Relaxed structures from a DFT study of the etch step (*Ge)2(*GeH)GeH + H2O(g) + H2O(g) → (*Ge)2GeH(OH) + *GeH2 + H2O(g) (H2O breaking the Ge-Ge dimer bond, with a second H2O as the proton's relay) on Ge(100)-(2×1), with one H on each dimer atom

They can include metastable forms, forms that only their symmetry keeps from distorting, and reference structures, such as a clean host or a free molecule. Many lattices were held, and may come from another functional. Learned potentials proposed many of the starting structures, and made any amorphous part.

A slab (56 Ge, 28 H and 2 O atoms), relaxed in r2SCAN+rVV10 with the first 32 atoms held:
86
Lattice="11.3135 0 0 0 11.3135 0 0 0 27.5" pbc="T T F"
H 3.677 0.849 6.007
H 9.331 0.846 6
H 4.808 1.98 6.007
H 10.467 1.982 6
H 0.846 3.674 6
H 6.505 3.677 6.007
H 1.982 4.811 6
H 7.637 4.808 6.007
H 3.674 6.503 6
H 9.334 6.505 6.007
H 4.811 7.639 6
H 10.465 7.637 6.007
H 0.849 9.334 6.007
H 6.503 9.331 6
H 1.98 10.465 6.007
H 7.639 10.467 6
Ge 2.828 0 6.937
Ge 8.485 0 6.937
Ge 0 2.828 6.937
Ge 5.657 2.828 6.937
Ge 2.828 5.657 6.937
Ge 8.485 5.657 6.937
Ge 0 8.485 6.937
Ge 5.657 8.485 6.937
Ge 1.414 1.414 8.352
Ge 7.071 1.414 8.352
Ge 4.243 4.243 8.352
Ge 9.899 4.243 8.352
Ge 1.414 7.071 8.352
Ge 7.071 7.071 8.352
Ge 4.243 9.899 8.352
Ge 9.899 9.899 8.352
Ge 11.289 0.023 9.763
Ge 8.503 2.808 9.764
Ge 2.807 2.852 9.764
Ge 0.023 5.636 9.762
Ge 5.631 5.681 9.763
Ge 2.848 8.463 9.764
Ge 8.46 8.513 9.763
Ge 5.678 11.295 9.763
Ge 4.242 1.417 11.096
Ge 7.066 4.245 11.096
Ge 9.899 7.075 11.086
Ge 1.411 9.9 11.093
Ge 9.896 1.417 11.264
Ge 1.415 4.247 11.264
Ge 4.241 7.073 11.265
Ge 7.069 9.907 11.265
Ge 8.487 5.662 12.45
Ge 2.825 0.002 12.455
Ge 5.652 2.833 12.473
Ge 11.31 8.485 12.462
Ge 8.479 0.009 12.735
Ge 0 2.83 12.72
Ge 2.831 5.656 12.735
Ge 5.654 8.492 12.722
Ge 1.497 1.34 14.013
Ge 6.98 1.499 14.042
Ge 4.318 4.159 14.043
Ge 9.815 4.325 14.006
Ge 7.148 6.99 14.006
Ge 1.333 7.156 14.025
Ge 9.979 9.823 14.022
Ge 4.162 9.99 14.016
Ge 5.109 0.535 15.298
Ge 3.341 2.3 15.305
Ge 7.958 3.371 15.279
Ge 6.188 5.139 15.286
Ge 10.777 6.185 15.278
Ge 9.009 7.953 15.274
Ge 2.298 9.025 15.28
Ge 0.529 10.793 15.28
H 5.483 0.1 16.734
H 2.907 2.665 16.738
H 8.415 2.99 16.703
H 5.817 5.58 16.714
H 11.14 5.797 16.734
H 8.624 8.318 16.731
H 2.681 8.646 16.731
H 0.151 11.175 16.731
O 5.629 2.91 17.649
H 5.401 2.179 18.23
H 6.236 3.472 18.167
H 8.297 4.367 18.338
H 7.337 5.505 18.666
O 7.544 4.593 18.898

A slab (56 Ge, 28 H and 2 O atoms), relaxed in r2SCAN+rVV10 with the first 32 atoms held:
86
Lattice="11.3135 0 0 0 11.3135 0 0 0 27.5" pbc="T T F"
H 3.677 0.849 6.007
H 9.331 0.846 6
H 4.808 1.98 6.007
H 10.467 1.982 6
H 0.846 3.674 6
H 6.505 3.677 6.007
H 1.982 4.811 6
H 7.637 4.808 6.007
H 3.674 6.503 6
H 9.334 6.505 6.007
H 4.811 7.639 6
H 10.465 7.637 6.007
H 0.849 9.334 6.007
H 6.503 9.331 6
H 1.98 10.465 6.007
H 7.639 10.467 6
Ge 2.828 0 6.937
Ge 8.485 0 6.937
Ge 0 2.828 6.937
Ge 5.657 2.828 6.937
Ge 2.828 5.657 6.937
Ge 8.485 5.657 6.937
Ge 0 8.485 6.937
Ge 5.657 8.485 6.937
Ge 1.414 1.414 8.352
Ge 7.071 1.414 8.352
Ge 4.243 4.243 8.352
Ge 9.899 4.243 8.352
Ge 1.414 7.071 8.352
Ge 7.071 7.071 8.352
Ge 4.243 9.899 8.352
Ge 9.899 9.899 8.352
Ge 11.286 0.028 9.76
Ge 2.824 2.847 9.768
Ge 8.512 2.803 9.767
Ge 0.002 5.642 9.763
Ge 5.632 5.682 9.759
Ge 2.849 8.465 9.758
Ge 8.47 8.486 9.767
Ge 5.669 11.312 9.764
Ge 4.273 1.446 11.145
Ge 7.066 4.247 11.09
Ge 9.867 7.037 11.146
Ge 1.413 9.903 11.083
Ge 1.397 4.231 11.222
Ge 7.08 9.91 11.217
Ge 9.904 1.413 11.271
Ge 4.238 7.072 11.256
Ge 2.828 0.006 12.457
Ge 5.728 2.852 12.536
Ge 8.461 5.583 12.54
Ge 0.002 8.481 12.451
Ge 8.455 -0.001 12.702
Ge 0.004 2.854 12.718
Ge 2.784 5.655 12.679
Ge 5.652 8.53 12.678
Ge 1.491 1.342 14.009
Ge 4.244 4.151 13.997
Ge 7.144 7.058 13.996
Ge 1.327 7.15 14.019
Ge 9.99 9.847 13.982
Ge 4.163 9.993 14.017
Ge 7.093 1.523 14.08
Ge 9.776 4.209 14.091
Ge 10.771 6.144 15.248
Ge 9.049 7.973 15.24
Ge 5.171 0.534 15.263
Ge 3.361 2.269 15.298
Ge 5.477 5.818 15.285
Ge 2.295 9.021 15.275
Ge 0.527 10.793 15.278
Ge 8.315 2.976 15.641
H 4.555 6.772 16.069
H 9.355 1.935 16.164
H 6.885 4.187 16.526
H 5.49 0.143 16.728
H 2.978 2.67 16.742
H 11.124 5.857 16.737
H 8.673 8.408 16.696
H 2.673 8.638 16.727
H 0.134 11.158 16.728
O 6.222 4.943 16.839
H 6.83 5.533 17.393
H 8.34 7.027 17.79
H 8.79 5.604 18.137
O 8.038 6.206 18.212

A slab (56 Ge, 28 H and 2 O atoms), relaxed in r2SCAN+rVV10 with the first 32 atoms held:
86
Lattice="11.3135 0 0 0 11.3135 0 0 0 27.5" pbc="T T F"
H 3.677 0.849 6.007
H 9.331 0.846 6
H 4.808 1.98 6.007
H 10.467 1.982 6
H 0.846 3.674 6
H 6.505 3.677 6.007
H 1.982 4.811 6
H 7.637 4.808 6.007
H 3.674 6.503 6
H 9.334 6.505 6.007
H 4.811 7.639 6
H 10.465 7.637 6.007
H 0.849 9.334 6.007
H 6.503 9.331 6
H 1.98 10.465 6.007
H 7.639 10.467 6
Ge 2.828 0 6.937
Ge 8.485 0 6.937
Ge 0 2.828 6.937
Ge 5.657 2.828 6.937
Ge 2.828 5.657 6.937
Ge 8.485 5.657 6.937
Ge 0 8.485 6.937
Ge 5.657 8.485 6.937
Ge 1.414 1.414 8.352
Ge 7.071 1.414 8.352
Ge 4.243 4.243 8.352
Ge 9.899 4.243 8.352
Ge 1.414 7.071 8.352
Ge 7.071 7.071 8.352
Ge 4.243 9.899 8.352
Ge 9.899 9.899 8.352
Ge 5.668 0.001 9.764
Ge 11.282 0.032 9.759
Ge 2.825 2.846 9.768
Ge 8.508 2.807 9.767
Ge 0.001 5.644 9.764
Ge 5.628 5.686 9.759
Ge 2.845 8.468 9.758
Ge 8.469 8.486 9.766
Ge 4.274 1.451 11.147
Ge 7.063 4.252 11.089
Ge 9.867 7.039 11.146
Ge 1.412 9.909 11.082
Ge 1.396 4.232 11.221
Ge 7.078 9.911 11.215
Ge 9.901 1.418 11.271
Ge 4.232 7.074 11.256
Ge 0 8.486 12.45
Ge 2.825 0.012 12.456
Ge 5.722 2.863 12.541
Ge 8.458 5.587 12.54
Ge 8.45 0.004 12.699
Ge 0.003 2.857 12.717
Ge 2.778 5.657 12.68
Ge 5.648 8.533 12.676
Ge 1.49 1.346 14.009
Ge 4.238 4.16 14.006
Ge 7.14 7.063 13.995
Ge 1.326 7.157 14.018
Ge 9.988 9.855 13.978
Ge 4.163 10 14.012
Ge 7.089 1.527 14.078
Ge 9.775 4.212 14.089
Ge 10.769 6.15 15.244
Ge 9.046 7.979 15.235
Ge 5.169 0.539 15.263
Ge 3.359 2.272 15.301
Ge 5.478 5.823 15.291
Ge 2.296 9.028 15.272
Ge 0.525 10.797 15.275
Ge 8.323 2.968 15.64
H 4.563 6.777 16.084
H 9.363 1.923 16.153
H 6.895 4.183 16.518
H 5.486 0.145 16.727
H 2.978 2.666 16.747
H 11.12 5.86 16.733
H 8.671 8.409 16.692
H 2.676 8.644 16.723
H 0.135 11.163 16.726
O 6.235 4.942 16.834
H 6.85 5.528 17.385
H 8.368 7.012 17.785
H 8.82 5.58 18.09
O 8.072 6.183 18.195

A slab (56 Ge, 28 H and 2 O atoms), relaxed in r2SCAN+rVV10 with the first 32 atoms held:
86
Lattice="11.3135 0 0 0 11.3135 0 0 0 27.5" pbc="T T F"
H 3.677 0.849 6.007
H 9.331 0.846 6
H 4.808 1.98 6.007
H 10.467 1.982 6
H 0.846 3.674 6
H 6.505 3.677 6.007
H 1.982 4.811 6
H 7.637 4.808 6.007
H 3.674 6.503 6
H 9.334 6.505 6.007
H 4.811 7.639 6
H 10.465 7.637 6.007
H 0.849 9.334 6.007
H 6.503 9.331 6
H 1.98 10.465 6.007
H 7.639 10.467 6
Ge 2.828 0 6.937
Ge 8.485 0 6.937
Ge 0 2.828 6.937
Ge 5.657 2.828 6.937
Ge 2.828 5.657 6.937
Ge 8.485 5.657 6.937
Ge 0 8.485 6.937
Ge 5.657 8.485 6.937
Ge 1.414 1.414 8.352
Ge 7.071 1.414 8.352
Ge 4.243 4.243 8.352
Ge 9.899 4.243 8.352
Ge 1.414 7.071 8.352
Ge 7.071 7.071 8.352
Ge 4.243 9.899 8.352
Ge 9.899 9.899 8.352
Ge 11.291 0.025 9.762
Ge 2.826 2.841 9.764
Ge 8.514 2.802 9.767
Ge 11.312 5.643 9.76
Ge 5.634 5.682 9.764
Ge 2.853 8.463 9.763
Ge 8.47 8.483 9.765
Ge 5.672 11.308 9.759
Ge 4.274 1.439 11.137
Ge 7.077 4.247 11.092
Ge 9.868 7.039 11.146
Ge 1.414 9.901 11.087
Ge 1.404 4.239 11.21
Ge 7.071 9.896 11.209
Ge 9.903 1.411 11.271
Ge 4.245 7.071 11.267
Ge 2.836 0.002 12.458
Ge 5.715 2.862 12.52
Ge 11.312 8.482 12.452
Ge 8.45 5.603 12.55
Ge 0.025 2.849 12.704
Ge 2.788 5.645 12.674
Ge 5.677 8.515 12.697
Ge 8.472 11.273 12.685
Ge 1.497 1.335 14.009
Ge 7.035 1.445 14.018
Ge 4.266 4.169 13.995
Ge 7.157 7.05 14.048
Ge 1.323 7.14 13.999
Ge 9.976 9.811 14.005
Ge 4.166 9.979 14.014
Ge 9.861 4.289 14.068
Ge 5.143 0.521 15.28
Ge 3.365 2.285 15.282
Ge 5.449 5.849 15.31
Ge 10.809 6.179 15.319
Ge 9.052 7.959 15.319
Ge 2.293 9.006 15.257
Ge 0.529 10.781 15.261
Ge 8.577 2.712 15.408
H 4.384 6.888 15.747
H 9.589 1.691 15.958
H 7.839 3.331 16.588
H 5.508 0.149 16.737
H 2.992 2.677 16.734
H 11.289 5.844 16.743
H 8.671 8.407 16.749
H 2.662 8.635 16.714
H 0.153 11.155 16.715
O 6.107 5.206 16.884
H 5.404 4.855 17.442
H 7.76 5.438 17.459
O 8.719 5.545 17.614
H 8.793 6.307 18.196

A slab (56 Ge, 28 H and 2 O atoms), relaxed in r2SCAN+rVV10 with the first 32 atoms held:
86
Lattice="11.3135 0 0 0 11.3135 0 0 0 27.5" pbc="T T F"
H 3.677 0.849 6.007
H 9.331 0.846 6
H 4.808 1.98 6.007
H 10.467 1.982 6
H 0.846 3.674 6
H 6.505 3.677 6.007
H 1.982 4.811 6
H 7.637 4.808 6.007
H 3.674 6.503 6
H 9.334 6.505 6.007
H 4.811 7.639 6
H 10.465 7.637 6.007
H 0.849 9.334 6.007
H 6.503 9.331 6
H 1.98 10.465 6.007
H 7.639 10.467 6
Ge 2.828 0 6.937
Ge 8.485 0 6.937
Ge 0 2.828 6.937
Ge 5.657 2.828 6.937
Ge 2.828 5.657 6.937
Ge 8.485 5.657 6.937
Ge 0 8.485 6.937
Ge 5.657 8.485 6.937
Ge 1.414 1.414 8.352
Ge 7.071 1.414 8.352
Ge 4.243 4.243 8.352
Ge 9.899 4.243 8.352
Ge 1.414 7.071 8.352
Ge 7.071 7.071 8.352
Ge 4.243 9.899 8.352
Ge 9.899 9.899 8.352
Ge 11.287 0.025 9.763
Ge 2.809 2.848 9.766
Ge 8.501 2.809 9.764
Ge 0.027 5.633 9.76
Ge 5.634 5.68 9.764
Ge 2.852 8.458 9.76
Ge 8.461 8.51 9.764
Ge 5.679 11.296 9.763
Ge 4.249 1.419 11.102
Ge 7.063 4.24 11.1
Ge 9.903 7.068 11.084
Ge 1.413 9.895 11.083
Ge 9.892 1.416 11.263
Ge 1.417 4.243 11.265
Ge 4.244 7.071 11.266
Ge 7.071 9.908 11.264
Ge 8.494 5.653 12.449
Ge 2.831 11.303 12.446
Ge 5.642 2.845 12.488
Ge 11.308 8.488 12.453
Ge 8.476 0.014 12.739
Ge 11.311 2.827 12.719
Ge 2.835 5.651 12.735
Ge 5.66 8.491 12.722
Ge 1.502 1.33 13.992
Ge 6.977 1.508 14.046
Ge 9.813 4.315 14.023
Ge 7.16 6.988 13.994
Ge 1.333 7.152 14.008
Ge 9.979 9.821 14.019
Ge 4.173 9.991 14.021
Ge 4.31 4.169 14.074
Ge 5.109 0.542 15.309
Ge 3.328 2.29 15.301
Ge 7.946 3.376 15.305
Ge 6.195 5.155 15.288
Ge 10.78 6.19 15.267
Ge 9.008 7.957 15.275
Ge 2.296 9.022 15.264
Ge 0.529 10.795 15.273
H 2.824 2.605 16.721
H 5.887 5.653 16.711
H 11.174 5.811 16.725
H 8.628 8.324 16.729
H 2.675 8.623 16.721
H 0.161 11.174 16.727
H 5.487 0.14 16.751
H 8.336 3.008 16.75
O 3.023 5.479 17.039
H 3.122 6.438 16.995
H 2.069 5.335 17.051
H 4.348 4.111 17.732
O 4.958 3.376 17.904
H 5.699 3.781 18.366

A slab (56 Ge, 28 H and 2 O atoms), relaxed in r2SCAN+rVV10 with the first 32 atoms held:
86
Lattice="11.3135 0 0 0 11.3135 0 0 0 27.5" pbc="T T F"
H 3.677 0.849 6.007
H 9.331 0.846 6
H 4.808 1.98 6.007
H 10.467 1.982 6
H 0.846 3.674 6
H 6.505 3.677 6.007
H 1.982 4.811 6
H 7.637 4.808 6.007
H 3.674 6.503 6
H 9.334 6.505 6.007
H 4.811 7.639 6
H 10.465 7.637 6.007
H 0.849 9.334 6.007
H 6.503 9.331 6
H 1.98 10.465 6.007
H 7.639 10.467 6
Ge 2.828 0 6.937
Ge 8.485 0 6.937
Ge 0 2.828 6.937
Ge 5.657 2.828 6.937
Ge 2.828 5.657 6.937
Ge 8.485 5.657 6.937
Ge 0 8.485 6.937
Ge 5.657 8.485 6.937
Ge 1.414 1.414 8.352
Ge 7.071 1.414 8.352
Ge 4.243 4.243 8.352
Ge 9.899 4.243 8.352
Ge 1.414 7.071 8.352
Ge 7.071 7.071 8.352
Ge 4.243 9.899 8.352
Ge 9.899 9.899 8.352
Ge 11.289 0.027 9.762
Ge 8.506 2.81 9.766
Ge 2.804 2.851 9.762
Ge 0.022 5.632 9.763
Ge 5.635 5.681 9.763
Ge 2.851 8.465 9.765
Ge 8.465 8.503 9.766
Ge 5.681 11.287 9.761
Ge 4.239 1.407 11.086
Ge 7.069 4.245 11.1
Ge 9.899 7.064 11.099
Ge 1.41 9.901 11.091
Ge 9.898 1.417 11.266
Ge 1.411 4.239 11.266
Ge 4.241 7.069 11.265
Ge 7.07 9.894 11.265
Ge 5.65 2.822 12.45
Ge 8.487 5.653 12.478
Ge 0 8.486 12.458
Ge 2.826 11.312 12.461
Ge 11.308 2.83 12.739
Ge 2.825 5.656 12.723
Ge 5.659 8.479 12.734
Ge 8.485 11.311 12.721
Ge 1.494 1.331 14.026
Ge 6.991 1.498 14.007
Ge 4.324 4.16 14.008
Ge 7.16 6.993 14.044
Ge 1.326 7.147 14.016
Ge 9.979 9.817 14.018
Ge 4.159 9.976 14.022
Ge 9.819 4.327 14.052
Ge 5.132 0.53 15.275
Ge 3.363 2.3 15.279
Ge 7.947 3.349 15.29
Ge 6.18 5.119 15.28
Ge 10.792 6.193 15.307
Ge 9.027 7.962 15.303
Ge 2.295 9.008 15.28
Ge 0.528 10.779 15.284
H 5.519 0.16 16.73
H 2.996 2.687 16.734
H 8.316 2.905 16.718
H 5.725 5.502 16.704
H 11.233 5.831 16.74
H 8.657 8.395 16.74
H 2.677 8.627 16.731
H 0.147 11.158 16.735
O 8.515 5.592 17.641
H 7.915 5.036 18.173
H 8.843 6.261 18.249
H 5.855 4.138 18.381
H 6.842 3.01 18.655
O 6.622 3.91 18.92

A slab (56 Ge, 28 H and 2 O atoms), relaxed in r2SCAN+rVV10 with the first 32 atoms held:
86
Lattice="11.3135 0 0 0 11.3135 0 0 0 27.5" pbc="T T F"
H 3.677 0.849 6.007
H 9.331 0.846 6
H 4.808 1.98 6.007
H 10.467 1.982 6
H 0.846 3.674 6
H 6.505 3.677 6.007
H 1.982 4.811 6
H 7.637 4.808 6.007
H 3.674 6.503 6
H 9.334 6.505 6.007
H 4.811 7.639 6
H 10.465 7.637 6.007
H 0.849 9.334 6.007
H 6.503 9.331 6
H 1.98 10.465 6.007
H 7.639 10.467 6
Ge 2.828 0 6.937
Ge 8.485 0 6.937
Ge 0 2.828 6.937
Ge 5.657 2.828 6.937
Ge 2.828 5.657 6.937
Ge 8.485 5.657 6.937
Ge 0 8.485 6.937
Ge 5.657 8.485 6.937
Ge 1.414 1.414 8.352
Ge 7.071 1.414 8.352
Ge 4.243 4.243 8.352
Ge 9.899 4.243 8.352
Ge 1.414 7.071 8.352
Ge 7.071 7.071 8.352
Ge 4.243 9.899 8.352
Ge 9.899 9.899 8.352
Ge 11.289 0.027 9.76
Ge 2.805 2.85 9.762
Ge 8.506 2.81 9.766
Ge 0.022 5.632 9.763
Ge 5.636 5.68 9.763
Ge 2.852 8.463 9.764
Ge 8.465 8.502 9.766
Ge 5.681 11.286 9.762
Ge 4.24 1.408 11.087
Ge 7.069 4.244 11.101
Ge 9.898 7.063 11.101
Ge 1.41 9.9 11.087
Ge 9.899 1.416 11.264
Ge 1.413 4.24 11.265
Ge 4.244 7.068 11.265
Ge 7.071 9.894 11.266
Ge 5.65 2.822 12.455
Ge 8.483 5.653 12.481
Ge 0.003 8.483 12.455
Ge 2.826 11.31 12.458
Ge 11.309 2.83 12.736
Ge 2.831 5.653 12.724
Ge 5.663 8.476 12.737
Ge 8.487 11.311 12.721
Ge 1.497 1.332 14.022
Ge 6.991 1.494 14.01
Ge 4.331 4.163 14.017
Ge 1.33 7.144 14.012
Ge 9.982 9.816 14.014
Ge 4.159 9.975 14.019
Ge 9.818 4.323 14.05
Ge 7.152 6.982 14.052
Ge 5.129 0.527 15.275
Ge 3.362 2.3 15.279
Ge 7.942 3.351 15.287
Ge 6.179 5.116 15.309
Ge 10.798 6.187 15.305
Ge 9.032 7.955 15.29
Ge 2.297 9.005 15.277
Ge 0.532 10.778 15.278
H 5.515 0.15 16.728
H 2.988 2.677 16.733
H 8.315 2.909 16.717
H 5.737 5.472 16.736
H 11.244 5.827 16.737
H 8.666 8.393 16.731
H 2.677 8.626 16.73
H 0.149 11.157 16.73
O 8.478 5.662 17.618
H 8.593 6.483 18.104
H 8.469 4.96 18.294
H 9.113 2.903 19.142
H 7.6 3.03 19.235
O 8.416 3.497 19.441

A slab (56 Ge, 28 H and 2 O atoms), relaxed in r2SCAN+rVV10 with the first 32 atoms held:
86
Lattice="11.3135 0 0 0 11.3135 0 0 0 27.5" pbc="T T F"
H 3.677 0.849 6.007
H 9.331 0.846 6
H 4.808 1.98 6.007
H 10.467 1.982 6
H 0.846 3.674 6
H 6.505 3.677 6.007
H 1.982 4.811 6
H 7.637 4.808 6.007
H 3.674 6.503 6
H 9.334 6.505 6.007
H 4.811 7.639 6
H 10.465 7.637 6.007
H 0.849 9.334 6.007
H 6.503 9.331 6
H 1.98 10.465 6.007
H 7.639 10.467 6
Ge 2.828 0 6.937
Ge 8.485 0 6.937
Ge 0 2.828 6.937
Ge 5.657 2.828 6.937
Ge 2.828 5.657 6.937
Ge 8.485 5.657 6.937
Ge 0 8.485 6.937
Ge 5.657 8.485 6.937
Ge 1.414 1.414 8.352
Ge 7.071 1.414 8.352
Ge 4.243 4.243 8.352
Ge 9.899 4.243 8.352
Ge 1.414 7.071 8.352
Ge 7.071 7.071 8.352
Ge 4.243 9.899 8.352
Ge 9.899 9.899 8.352
Ge 11.288 0.023 9.763
Ge 2.81 2.849 9.766
Ge 8.504 2.808 9.765
Ge 0.026 5.632 9.761
Ge 5.633 5.678 9.764
Ge 2.848 8.463 9.763
Ge 8.462 8.51 9.762
Ge 5.681 11.292 9.762
Ge 4.25 1.416 11.097
Ge 7.067 4.243 11.099
Ge 9.901 7.07 11.083
Ge 1.412 9.9 11.092
Ge 9.897 1.416 11.266
Ge 1.415 4.239 11.265
Ge 4.239 7.069 11.263
Ge 7.072 9.904 11.264
Ge 2.828 0.002 12.453
Ge 5.659 2.828 12.478
Ge 8.489 5.661 12.451
Ge 11.312 8.481 12.456
Ge 8.481 0.007 12.736
Ge 0 2.828 12.727
Ge 2.829 5.652 12.734
Ge 5.654 8.489 12.717
Ge 1.499 1.334 14.017
Ge 4.317 4.154 14.044
Ge 9.812 4.323 14.011
Ge 7.148 6.99 14.004
Ge 1.332 7.152 14.022
Ge 9.98 9.817 14.018
Ge 4.167 9.989 14.011
Ge 6.987 1.498 14.051
Ge 5.123 0.522 15.306
Ge 3.353 2.285 15.303
Ge 7.957 3.374 15.292
Ge 6.184 5.14 15.282
Ge 10.777 6.185 15.278
Ge 9.007 7.953 15.276
Ge 2.306 9.018 15.272
Ge 0.532 10.782 15.276
H 5.485 0.084 16.742
H 2.92 2.655 16.74
H 8.403 3.005 16.719
H 5.808 5.595 16.707
H 11.146 5.801 16.734
H 8.619 8.323 16.73
H 2.687 8.64 16.724
H 0.154 11.161 16.729
O 5.714 2.828 17.646
H 6.274 3.422 18.181
H 5.101 2.426 18.268
H 7.229 5.47 18.411
H 8.323 4.435 18.641
O 7.436 4.681 18.925

A slab (56 Ge, 26 H and 1 O atoms), relaxed in r2SCAN+rVV10 with the first 32 atoms held:
83
Lattice="11.3135 0 0 0 11.3135 0 0 0 27.5" pbc="T T F"
H 3.677 0.849 6.007
H 9.331 0.846 6
H 4.808 1.98 6.007
H 10.467 1.982 6
H 0.846 3.674 6
H 6.505 3.677 6.007
H 1.982 4.811 6
H 7.637 4.808 6.007
H 3.674 6.503 6
H 9.334 6.505 6.007
H 4.811 7.639 6
H 10.465 7.637 6.007
H 0.849 9.334 6.007
H 6.503 9.331 6
H 1.98 10.465 6.007
H 7.639 10.467 6
Ge 2.828 0 6.937
Ge 8.485 0 6.937
Ge 0 2.828 6.937
Ge 5.657 2.828 6.937
Ge 2.828 5.657 6.937
Ge 8.485 5.657 6.937
Ge 0 8.485 6.937
Ge 5.657 8.485 6.937
Ge 1.414 1.414 8.352
Ge 7.071 1.414 8.352
Ge 4.243 4.243 8.352
Ge 9.899 4.243 8.352
Ge 1.414 7.071 8.352
Ge 7.071 7.071 8.352
Ge 4.243 9.899 8.352
Ge 9.899 9.899 8.352
Ge 5.671 -0.001 9.762
Ge 11.29 0.023 9.76
Ge 2.827 2.845 9.765
Ge 8.512 2.801 9.764
Ge 0.001 5.644 9.762
Ge 5.629 5.684 9.763
Ge 2.851 8.463 9.763
Ge 8.469 8.486 9.766
Ge 4.273 1.445 11.143
Ge 7.07 4.244 11.084
Ge 9.869 7.04 11.144
Ge 1.413 9.902 11.089
Ge 1.413 4.245 11.213
Ge 7.07 9.901 11.212
Ge 9.904 1.411 11.267
Ge 4.241 7.074 11.267
Ge 2.833 0.005 12.459
Ge 5.708 2.877 12.531
Ge 8.436 5.607 12.533
Ge 11.312 8.48 12.458
Ge 0.031 2.846 12.69
Ge 2.797 5.644 12.693
Ge 5.673 8.518 12.69
Ge 8.473 11.28 12.689
Ge 1.493 1.336 14.01
Ge 7.027 1.453 14.025
Ge 4.278 4.184 14.032
Ge 9.859 4.289 14.03
Ge 7.13 7.04 14.029
Ge 1.33 7.148 14.015
Ge 9.976 9.813 14.01
Ge 4.164 9.981 14.011
Ge 5.135 0.523 15.283
Ge 3.356 2.288 15.289
Ge 10.785 6.182 15.288
Ge 9.02 7.956 15.294
Ge 2.299 9.015 15.272
Ge 0.528 10.782 15.269
Ge 8.613 2.701 15.391
Ge 5.49 5.834 15.373
H 9.639 1.665 15.889
H 4.448 6.875 15.853
H 7.98 3.345 16.625
H 5.501 0.145 16.738
H 2.982 2.661 16.745
H 11.168 5.813 16.74
H 8.648 8.342 16.743
H 2.673 8.645 16.726
H 0.152 11.16 16.72
O 6.273 5.214 16.871
H 5.954 4.334 17.099

A slab (56 Ge, 26 H and 1 O atoms), relaxed in r2SCAN+rVV10 with the first 32 atoms held:
83
Lattice="11.3135 0 0 0 11.3135 0 0 0 27.5" pbc="T T F"
H 3.677 0.849 6.007
H 9.331 0.846 6
H 4.808 1.98 6.007
H 10.467 1.982 6
H 0.846 3.674 6
H 6.505 3.677 6.007
H 1.982 4.811 6
H 7.637 4.808 6.007
H 3.674 6.503 6
H 9.334 6.505 6.007
H 4.811 7.639 6
H 10.465 7.637 6.007
H 0.849 9.334 6.007
H 6.503 9.331 6
H 1.98 10.465 6.007
H 7.639 10.467 6
Ge 2.828 0 6.937
Ge 8.485 0 6.937
Ge 0 2.828 6.937
Ge 5.657 2.828 6.937
Ge 2.828 5.657 6.937
Ge 8.485 5.657 6.937
Ge 0 8.485 6.937
Ge 5.657 8.485 6.937
Ge 1.414 1.414 8.352
Ge 7.071 1.414 8.352
Ge 4.243 4.243 8.352
Ge 9.899 4.243 8.352
Ge 1.414 7.071 8.352
Ge 7.071 7.071 8.352
Ge 4.243 9.899 8.352
Ge 9.899 9.899 8.352
Ge 5.669 0 9.762
Ge 11.291 0.022 9.76
Ge 2.826 2.845 9.766
Ge 8.513 2.8 9.764
Ge 0 5.644 9.762
Ge 5.63 5.683 9.763
Ge 2.851 8.463 9.763
Ge 8.469 8.488 9.765
Ge 4.272 1.445 11.144
Ge 7.071 4.243 11.084
Ge 9.868 7.042 11.143
Ge 1.414 9.901 11.09
Ge 1.411 4.244 11.213
Ge 7.071 9.902 11.213
Ge 9.905 1.409 11.267
Ge 4.24 7.072 11.266
Ge 2.832 0.004 12.46
Ge 5.709 2.874 12.531
Ge 8.439 5.605 12.532
Ge 11.311 8.481 12.458
Ge 0.032 2.843 12.691
Ge 2.798 5.64 12.69
Ge 5.671 8.517 12.689
Ge 8.472 11.281 12.69
Ge 1.498 1.338 14.013
Ge 7.03 1.455 14.028
Ge 4.279 4.182 14.031
Ge 9.857 4.283 14.028
Ge 7.134 7.04 14.03
Ge 1.331 7.145 14.011
Ge 9.976 9.815 14.01
Ge 4.167 9.983 14.013
Ge 5.136 0.527 15.285
Ge 3.36 2.292 15.293
Ge 10.787 6.177 15.283
Ge 9.025 7.955 15.293
Ge 2.297 9.015 15.268
Ge 0.527 10.786 15.268
Ge 8.587 2.725 15.401
Ge 5.493 5.827 15.376
H 9.609 1.703 15.937
H 4.449 6.854 15.887
H 7.908 3.402 16.587
H 5.504 0.142 16.737
H 2.978 2.665 16.745
H 11.172 5.81 16.736
H 8.655 8.341 16.744
H 2.669 8.641 16.723
H 0.152 11.16 16.721
O 6.24 5.126 16.863
H 5.743 5.398 17.642
